Relaxed surfaces of AsSi2Zr3Se3 (Pmmn)

Miller indices refer to the conventional cell with roughly a = 11.0 Å, b = 3.7 Å, c = 8.5 Å. A slab's termination, or an adsorbate's site, needn't be the most stable one. Unless it was free, the lattice is the bulk crystal's, which may come from another functional.

A (001) slab (4 As, 12 Se, 8 Si and 12 Zr atoms), relaxed in r2SCAN:
36
Lattice="3.6692 0 0 0 11.0378 0 0 0 29.7588" pbc="T T F"
Se 0.917 0.939 7.407
Se 0.917 4.58 7.407
Se 0.917 8.278 7.407
Zr 2.752 6.419 8.527
Zr 2.752 10.138 8.527
Zr 2.752 2.759 8.57
Si 2.752 0.835 10.647
Si 2.752 4.684 10.647
Si 0.917 6.353 10.63
As 2.752 8.278 10.624
Si 0.917 10.204 10.63
As 0.917 2.759 10.654
Zr 0.917 8.278 12.742
Zr 0.917 0.904 12.777
Zr 0.917 4.615 12.777
Se 2.752 2.759 13.788
Se 2.752 6.447 13.796
Se 2.752 10.109 13.796
Se 0.917 0.929 15.962
Se 0.917 4.59 15.962
Se 0.917 8.278 15.971
Zr 2.752 2.759 17.017
Zr 2.752 6.423 16.982
Zr 2.752 10.134 16.982
Si 2.752 0.834 19.129
As 0.917 2.759 19.135
Si 2.752 4.685 19.129
Si 0.917 6.354 19.112
As 2.752 8.278 19.105
Si 0.917 10.203 19.112
Zr 0.917 0.9 21.232
Zr 0.917 4.619 21.232
Zr 0.917 8.278 21.188
Se 2.752 2.759 22.352
Se 2.752 6.458 22.352
Se 2.752 10.099 22.352
